Relaxed structures from a DFT study of C on As's site at the As core of the 30° Shockley partial in GaAs (F-43m)

They can include metastable forms and reference structures, such as a clean host or a free molecule. Learned potentials proposed many of the starting structures, and made any amorphous part.

The defect in the dipole's cell (As287CGa288, charge -1), relaxed in r2SCAN:
576
Lattice="21.4436 -19.6645 0.9696 20.3312 19.6645 -0.8532 0 0 16.0337" pbc="T T T"
As 12.489 9.399 -0.361
Ga 28.717 10.247 -0.284
As 17.194 6.135 -0.184
As 24.15 6.127 -0.152
Ga 26.456 6.946 -0.205
Ga 19.516 6.951 -0.151
As 19.498 9.407 -0.163
As 26.425 9.398 -0.208
Ga 14.825 10.211 -0.234
Ga 21.817 10.235 -0.156
As 14.857 12.673 -0.206
Ga 17.25 3.682 -0.12
Ga 24.215 3.674 -0.099
As 21.836 12.695 -0.12
Ga 17.19 13.488 -0.131
Ga 24.15 13.554 -0.145
As 24.219 16.017 -0.068
Ga 15.181 0.409 0.049
Ga 22.021 0.4 0.044
As 17.261 15.943 -0.045
Ga 19.597 16.774 -0.018
As 12.931 -0.458 0.138
Ga 26.861 -2.857 0.235
Ga 12.966 -2.918 0.285
As 31.646 -3.584 0.394
Ga 10.724 -6.292 0.47
Ga 31.624 -6.067 0.495
As 10.738 -3.889 0.473
As 8.384 -6.983 0.6
Ga 6.109 -2.467 0.767
Ga 34.005 -2.806 0.861
C 6.168 -0.415 0.856
Ga 4.301 0.298 0.949
As 41.244 -0.428 1.098
Ga 38.955 0.41 1.16
As 4.281 2.811 1.204
As 34.17 -0.363 1.28
Ga 6.588 3.714 1.283
As 6.641 6.163 1.373
Ga 34.494 3.748 1.506
As 34.528 6.191 1.536
Ga 8.982 6.929 1.556
Ga 11.328 10.254 1.617
As 9.528 -0.617 1.734
As 11.41 2.803 1.677
As 32.192 2.999 1.675
As 13.681 6.125 1.719
Ga 29.906 7.008 1.672
As 29.887 9.449 1.694
Ga 13.724 3.668 1.795
Ga 27.679 3.684 1.849
As 27.621 6.141 1.79
Ga 16.009 6.944 1.804
As 15.999 9.401 1.784
As 22.964 9.399 1.843
Ga 18.326 10.216 1.838
Ga 25.272 10.222 1.803
As 25.264 12.673 1.835
As 18.427 2.857 1.908
As 25.381 2.858 1.909
Ga 20.74 3.673 1.918
As 20.678 6.127 1.861
Ga 22.991 6.945 1.852
As 18.346 12.672 1.874
Ga 20.668 13.496 1.892
Ga 23.044 16.792 1.948
As 23.216 -0.42 2.046
As 30.046 -0.405 1.954
Ga 25.518 0.405 2.008
As 20.725 15.948 1.979
As 16.262 -0.416 2.106
Ga 11.714 0.39 2.071
Ga 18.562 0.407 2.065
As 18.743 -16.79 2.209
Ga 21.06 -15.967 2.176
As 21.042 -3.687 2.189
Ga 16.399 -2.869 2.214
Ga 23.354 -2.871 2.191
As 21.115 -13.509 2.252
Ga 16.502 -12.671 2.312
Ga 23.439 -12.698 2.263
As 16.504 -10.22 2.335
As 23.454 -10.238 2.29
Ga 18.814 -9.408 2.291
Ga 25.777 -9.419 2.332
As 18.789 -6.955 2.273
As 25.768 -6.959 2.306
Ga 21.102 -6.141 2.257
As 14.108 -3.703 2.302
As 28.053 -3.678 2.283
Ga 30.375 -2.819 2.32
Ga 14.151 -6.155 2.351
Ga 28.094 -6.135 2.377
Ga 9.537 -2.992 2.408
Ga 32.175 0.658 2.376
As 30.452 -10.258 2.483
Ga 11.875 -9.434 2.467
As 11.857 -6.993 2.495
As 32.796 -6.933 2.535
Ga 7.253 0.263 2.453
Ga 7.215 -6.125 2.594
As 7.209 -3.67 2.627
Ga 35.138 -6.149 2.757
As 35.196 -3.691 2.843
Ga 37.555 -2.89 2.937
As 2.927 -0.417 2.906
Ga 0.628 0.41 3.001
As 37.802 -0.437 3.145
Ga 35.518 0.366 3.245
As 7.748 2.711 3.222
As 35.623 2.857 3.46
Ga 10.101 3.54 3.586
As 10.147 6.042 3.59
Ga 33.38 6.992 3.561
As 12.488 9.395 3.648
Ga 31.084 3.853 3.689
As 31.049 6.268 3.679
Ga 12.474 6.914 3.697
Ga 28.728 10.256 3.711
As 14.917 2.851 3.841
As 28.841 2.865 3.841
As 17.184 6.123 3.824
Ga 26.464 6.958 3.799
As 19.488 9.393 3.844
As 26.43 9.41 3.796
Ga 14.821 10.215 3.775
As 14.848 12.68 3.805
As 21.914 2.855 3.932
Ga 17.243 3.669 3.892
Ga 24.217 3.675 3.907
As 24.158 6.13 3.853
Ga 19.507 6.939 3.858
Ga 21.806 10.214 3.852
As 21.817 12.668 3.886
Ga 17.183 13.489 3.881
Ga 24.129 13.496 3.86
As 24.18 15.946 3.93
Ga 22.055 0.403 4.04
Ga 28.914 0.384 3.978
As 17.243 15.945 3.974
Ga 19.576 16.778 3.992
As 19.759 -0.418 4.06
As 26.627 -0.42 4.056
Ga 15.037 0.406 4.081
As 22.207 -16.791 4.168
Ga 17.587 -15.967 4.23
Ga 24.549 -15.995 4.163
As 17.573 -3.69 4.215
As 24.531 -3.693 4.219
Ga 19.875 -2.87 4.183
As 12.713 -0.437 4.188
As 17.644 -13.507 4.299
As 24.597 -13.527 4.262
Ga 19.957 -12.689 4.263
Ga 26.918 -12.687 4.335
As 19.968 -10.231 4.292
Ga 22.286 -9.418 4.289
As 15.326 -6.963 4.339
As 22.267 -6.961 4.271
Ga 17.629 -6.143 4.279
Ga 24.587 -6.147 4.295
Ga 12.93 -2.884 4.297
Ga 26.849 -2.865 4.252
As 13.049 -10.237 4.438
As 26.951 -10.224 4.354
Ga 15.349 -9.411 4.351
As 29.299 -6.934 4.408
As 31.662 -3.582 4.399
Ga 29.285 -9.41 4.459
Ga 10.664 -6.132 4.485
Ga 31.63 -6.066 4.5
As 10.629 -3.657 4.494
As 8.367 -6.955 4.585
Ga 6.167 -2.889 4.723
As 6.406 -0.435 4.749
Ga 34.045 -2.844 4.853
Ga 4.086 0.385 4.93
Ga 32.26 0.654 4.861
As 41.197 -0.423 5.102
Ga 38.901 0.41 5.191
As 4.248 2.849 5.206
Ga 6.599 3.64 5.218
As 34.384 -0.429 5.275
As 6.645 6.113 5.358
Ga 34.515 3.753 5.485
As 34.536 6.195 5.545
As 32.229 2.981 5.638
Ga 8.979 6.917 5.551
Ga 11.325 10.252 5.623
As 11.367 2.777 5.698
As 13.669 6.107 5.731
Ga 29.899 7.02 5.707
As 29.882 9.46 5.708
Ga 13.704 3.642 5.808
Ga 27.67 3.689 5.827
As 27.615 6.145 5.798
Ga 16.001 6.932 5.812
As 15.994 9.391 5.79
Ga 18.322 10.206 5.845
Ga 25.269 10.204 5.815
As 30.245 -0.348 5.947
As 18.432 2.856 5.914
As 25.374 2.858 5.918
Ga 20.743 3.671 5.926
As 20.678 6.123 5.868
Ga 22.991 6.937 5.858
As 22.959 9.388 5.851
As 18.342 12.662 5.88
As 25.257 12.65 5.851
Ga 20.663 13.486 5.897
Ga 18.584 0.406 6.038
Ga 25.48 0.404 6.046
As 20.718 15.941 5.977
Ga 23.037 16.775 5.95
As 16.292 -0.422 6.055
As 23.189 -0.423 6.074
As 18.729 -16.79 6.218
Ga 21.049 -15.966 6.181
As 21.038 -3.689 6.204
Ga 16.405 -2.874 6.208
Ga 23.349 -2.874 6.203
As 21.109 -13.508 6.259
Ga 16.508 -12.668 6.318
Ga 23.433 -12.694 6.263
As 16.504 -10.217 6.348
As 23.455 -10.233 6.295
Ga 18.814 -9.407 6.302
Ga 25.779 -9.41 6.345
As 18.787 -6.954 6.287
As 25.776 -6.95 6.316
Ga 14.156 -6.16 6.345
Ga 21.1 -6.143 6.269
As 14.114 -3.709 6.282
As 28.076 -3.658 6.288
Ga 30.403 -2.782 6.319
Ga 11.613 0.381 6.269
Ga 11.874 -9.439 6.441
As 11.86 -6.999 6.434
Ga 28.105 -6.122 6.384
As 30.449 -10.267 6.488
As 32.79 -6.935 6.545
Ga 7.226 -6.2 6.634
Ga 9.519 -3.01 6.622
As 7.219 -3.764 6.719
Ga 35.131 -6.148 6.776
As 35.18 -3.688 6.878
As 2.874 -0.425 6.916
Ga 7.344 0.43 6.908
Ga 37.534 -2.878 6.957
Ga 0.59 0.412 6.991
As 37.726 -0.418 7.193
As 9.508 -0.618 7.253
Ga 35.428 0.443 7.33
As 7.752 2.848 7.274
As 35.607 2.901 7.479
Ga 10.138 3.593 7.622
As 10.149 6.075 7.601
Ga 33.372 6.997 7.568
Ga 31.085 3.738 7.676
As 31.065 6.194 7.678
Ga 12.481 6.929 7.705
As 12.491 9.404 7.655
Ga 28.721 10.235 7.733
As 14.937 2.85 7.847
As 28.814 2.89 7.84
As 17.19 6.131 7.832
Ga 26.456 6.941 7.812
As 26.425 9.391 7.809
Ga 14.826 10.213 7.783
As 14.855 12.675 7.811
Ga 29.001 0.444 7.913
As 21.909 2.851 7.944
Ga 17.251 3.679 7.896
Ga 24.215 3.672 7.919
As 24.149 6.124 7.865
Ga 19.511 6.941 7.865
As 19.487 9.394 7.853
Ga 21.804 10.209 7.86
As 21.806 12.662 7.896
Ga 17.188 13.487 7.886
Ga 24.118 13.479 7.869
As 24.139 15.93 7.944
As 26.699 -0.408 8.033
As 17.254 15.942 7.972
Ga 19.586 16.776 7.999
As 19.717 -0.417 8.08
Ga 15.204 0.411 8.068
Ga 22.02 0.399 8.061
As 22.198 -16.79 8.173
Ga 17.589 -15.963 8.244
Ga 24.528 -15.966 8.178
As 17.557 -3.686 8.227
As 24.541 -3.686 8.226
Ga 19.862 -2.869 8.194
As 12.961 -0.459 8.156
As 17.644 -13.504 8.309
As 24.591 -13.509 8.268
Ga 19.957 -12.688 8.273
Ga 26.928 -12.712 8.329
As 19.972 -10.23 8.3
Ga 22.29 -9.417 8.298
As 22.274 -6.959 8.278
Ga 17.617 -6.141 8.29
Ga 24.594 -6.142 8.303
Ga 12.982 -2.919 8.303
Ga 26.861 -2.857 8.253
As 13.026 -10.217 8.447
As 26.954 -10.242 8.356
Ga 15.337 -9.411 8.361
As 15.309 -6.959 8.352
As 29.296 -6.939 8.417
As 31.647 -3.584 8.411
Ga 29.284 -9.416 8.465
Ga 10.727 -6.302 8.488
Ga 31.625 -6.068 8.511
As 10.753 -3.895 8.493
As 8.388 -6.998 8.616
Ga 6.101 -2.895 8.745
Ga 34.006 -2.806 8.878
As 6.151 -0.422 8.877
Ga 3.909 0.433 8.981
As 41.229 -0.426 9.117
Ga 38.943 0.408 9.178
As 4.221 2.877 9.221
As 34.179 -0.363 9.298
Ga 6.584 3.671 9.281
As 6.638 6.132 9.386
Ga 34.496 3.747 9.522
As 34.529 6.19 9.552
Ga 8.98 6.923 9.571
Ga 11.327 10.252 9.633
As 11.418 2.804 9.695
As 32.193 3 9.69
As 13.684 6.128 9.736
Ga 29.905 7.011 9.693
As 29.884 9.452 9.72
As 9.57 -0.622 9.785
Ga 13.732 3.67 9.811
As 27.62 6.141 9.809
Ga 16.011 6.944 9.821
As 15.999 9.401 9.801
Ga 25.27 10.208 9.823
As 18.425 2.856 9.926
As 25.381 2.858 9.927
Ga 20.739 3.671 9.936
Ga 27.679 3.684 9.867
As 20.677 6.123 9.878
Ga 22.99 6.939 9.87
As 22.961 9.391 9.861
Ga 18.325 10.213 9.856
As 18.341 12.669 9.892
As 25.264 12.656 9.856
Ga 20.662 13.488 9.913
As 30.049 -0.406 9.97
Ga 25.517 0.405 10.025
As 20.713 15.942 9.995
Ga 23.031 16.77 9.98
As 16.268 -0.416 10.131
As 23.216 -0.419 10.064
Ga 11.754 0.389 10.091
Ga 18.566 0.407 10.085
As 18.735 -16.792 10.226
Ga 21.049 -15.964 10.193
As 21.042 -3.689 10.207
Ga 16.403 -2.869 10.233
Ga 23.354 -2.871 10.208
As 21.111 -13.507 10.269
Ga 16.503 -12.672 10.329
Ga 23.433 -12.693 10.28
As 23.453 -10.234 10.307
Ga 18.814 -9.41 10.308
As 18.789 -6.956 10.29
As 25.77 -6.965 10.324
Ga 21.102 -6.143 10.274
As 14.111 -3.703 10.325
As 28.053 -3.679 10.3
Ga 30.375 -2.82 10.337
As 16.504 -10.221 10.352
Ga 25.78 -9.426 10.351
Ga 14.151 -6.156 10.37
Ga 28.094 -6.138 10.394
Ga 9.552 -3.009 10.427
Ga 32.18 0.657 10.39
As 30.449 -10.263 10.499
Ga 11.874 -9.435 10.486
As 11.857 -6.994 10.515
As 32.794 -6.935 10.552
Ga 7.233 -6.187 10.639
As 7.245 -3.746 10.7
Ga 35.137 -6.149 10.775
Ga 7.479 0.4 10.815
As 35.196 -3.691 10.861
Ga 37.555 -2.889 10.958
As 2.839 -0.431 10.989
Ga 0.56 0.413 11.054
As 37.809 -0.437 11.173
Ga 35.523 0.365 11.268
As 7.789 2.819 11.285
As 35.623 2.856 11.478
Ga 10.16 3.578 11.624
As 10.159 6.067 11.61
Ga 33.381 6.992 11.578
Ga 31.085 3.852 11.706
As 31.049 6.268 11.698
Ga 12.486 6.928 11.714
As 12.493 9.404 11.666
Ga 28.729 10.256 11.748
As 17.185 6.124 11.842
Ga 26.463 6.959 11.819
As 26.43 9.411 11.82
Ga 14.825 10.22 11.794
As 14.85 12.684 11.824
As 14.915 2.853 11.862
As 28.842 2.865 11.858
Ga 17.242 3.67 11.91
Ga 24.217 3.675 11.926
As 24.158 6.13 11.873
Ga 19.508 6.939 11.875
As 19.489 9.394 11.862
Ga 21.807 10.214 11.869
As 21.819 12.668 11.904
Ga 17.185 13.491 11.902
Ga 24.132 13.495 11.878
Ga 28.916 0.383 11.994
As 21.914 2.855 11.95
As 17.245 15.946 11.994
As 24.184 15.945 11.951
Ga 19.578 16.778 12.019
As 19.76 -0.418 12.081
As 26.629 -0.42 12.072
Ga 15.039 0.408 12.105
Ga 22.055 0.404 12.059
As 22.191 -16.788 12.189
Ga 24.522 -15.963 12.206
As 17.574 -3.691 12.234
As 24.531 -3.694 12.235
Ga 19.875 -2.871 12.201
As 12.714 -0.433 12.221
Ga 17.588 -15.968 12.251
As 17.645 -13.508 12.317
As 24.589 -13.507 12.288
Ga 19.957 -12.69 12.284
As 19.969 -10.232 12.31
Ga 22.287 -9.42 12.31
As 22.268 -6.963 12.289
Ga 17.63 -6.143 12.296
Ga 24.588 -6.148 12.311
Ga 12.929 -2.882 12.317
Ga 26.849 -2.866 12.269
Ga 26.926 -12.707 12.359
As 26.954 -10.239 12.372
Ga 15.35 -9.412 12.368
As 15.326 -6.963 12.358
As 29.299 -6.937 12.425
As 31.662 -3.583 12.416
As 13.049 -10.238 12.456
Ga 29.285 -9.414 12.478
Ga 10.663 -6.131 12.507
Ga 31.63 -6.068 12.518
As 10.629 -3.657 12.522
As 8.368 -6.956 12.647
Ga 6.171 -2.889 12.763
Ga 34.044 -2.845 12.872
As 6.412 -0.44 12.923
Ga 32.261 0.653 12.877
Ga 4.092 0.389 12.959
As 41.197 -0.424 13.169
Ga 38.901 0.409 13.231
As 4.249 2.852 13.217
As 34.385 -0.43 13.294
Ga 6.603 3.626 13.314
As 6.651 6.104 13.394
Ga 34.516 3.753 13.503
As 34.537 6.194 13.562
Ga 8.981 6.917 13.579
Ga 11.325 10.252 13.642
As 11.364 2.785 13.732
As 32.23 2.979 13.655
As 13.67 6.11 13.75
Ga 29.901 7.017 13.728
As 29.885 9.455 13.735
Ga 13.704 3.645 13.832
Ga 27.67 3.688 13.845
As 27.616 6.145 13.817
Ga 16.003 6.935 13.83
As 15.998 9.394 13.807
Ga 25.271 10.219 13.836
As 18.432 2.857 13.932
As 25.374 2.858 13.936
Ga 20.744 3.674 13.943
As 20.68 6.127 13.885
Ga 22.993 6.944 13.876
As 22.963 9.398 13.87
Ga 18.326 10.211 13.863
As 18.35 12.667 13.898
As 25.26 12.67 13.875
Ga 20.672 13.494 13.919
As 30.245 -0.349 13.964
As 20.736 15.947 13.995
Ga 23.057 16.792 13.982
As 16.289 -0.421 14.078
As 23.191 -0.422 14.091
Ga 18.582 0.407 14.058
Ga 25.481 0.404 14.063
As 18.73 -16.79 14.241
Ga 21.05 -15.966 14.211
As 21.039 -3.689 14.221
Ga 16.402 -2.874 14.226
Ga 23.35 -2.874 14.22
As 21.11 -13.508 14.282
Ga 16.508 -12.668 14.336
Ga 23.434 -12.696 14.3
As 23.456 -10.234 14.319
Ga 18.815 -9.408 14.32
As 18.788 -6.954 14.305
As 25.777 -6.951 14.33
Ga 21.1 -6.143 14.286
As 14.111 -3.707 14.302
As 28.076 -3.659 14.305
Ga 30.403 -2.783 14.335
Ga 11.569 0.381 14.29
As 16.505 -10.218 14.365
Ga 25.78 -9.412 14.36
Ga 14.156 -6.159 14.363
Ga 28.105 -6.122 14.401
As 30.449 -10.267 14.507
Ga 11.875 -9.437 14.459
As 11.86 -6.998 14.454
As 32.79 -6.935 14.563
Ga 9.495 -2.995 14.64
Ga 7.211 -6.132 14.682
Ga 35.131 -6.148 14.794
As 7.182 -3.685 14.809
As 35.18 -3.688 14.896
Ga 37.535 -2.879 14.977
As 2.959 -0.421 14.98
Ga 0.658 0.41 15.04
As 37.72 -0.419 15.221
As 9.446 -0.609 15.27
Ga 7.151 0.293 15.267
Ga 35.423 0.444 15.352
As 7.715 2.767 15.353
As 35.607 2.902 15.498
As 10.141 6.058 15.623
Ga 33.373 6.997 15.585
Ga 10.096 3.565 15.651
Ga 31.086 3.734 15.692
As 31.069 6.188 15.695
Ga 12.472 6.92 15.723
Ga 29.001 0.443 15.929
As 14.936 2.851 15.867
As 28.814 2.889 15.856
As 26.7 -0.408 16.049
As 21.91 2.853 15.961
As 19.718 -0.417 16.097
As 22.216 -16.791 16.194
Ga 24.558 -15.998 16.225
As 17.557 -3.686 16.244
As 24.541 -3.685 16.242
Ga 19.862 -2.868 16.21
Ga 17.589 -15.962 16.265
As 17.644 -13.503 16.328
As 24.601 -13.529 16.295
Ga 19.957 -12.688 16.294
As 19.972 -10.23 16.319
Ga 22.29 -9.416 16.318
As 22.274 -6.959 16.296
Ga 17.617 -6.14 16.306
Ga 24.593 -6.142 16.318
Ga 26.927 -12.703 16.352
As 26.953 -10.235 16.373
Ga 15.338 -9.41 16.377
As 15.31 -6.958 16.368
As 29.295 -6.937 16.434
As 13.028 -10.217 16.464
Ga 29.284 -9.414 16.483
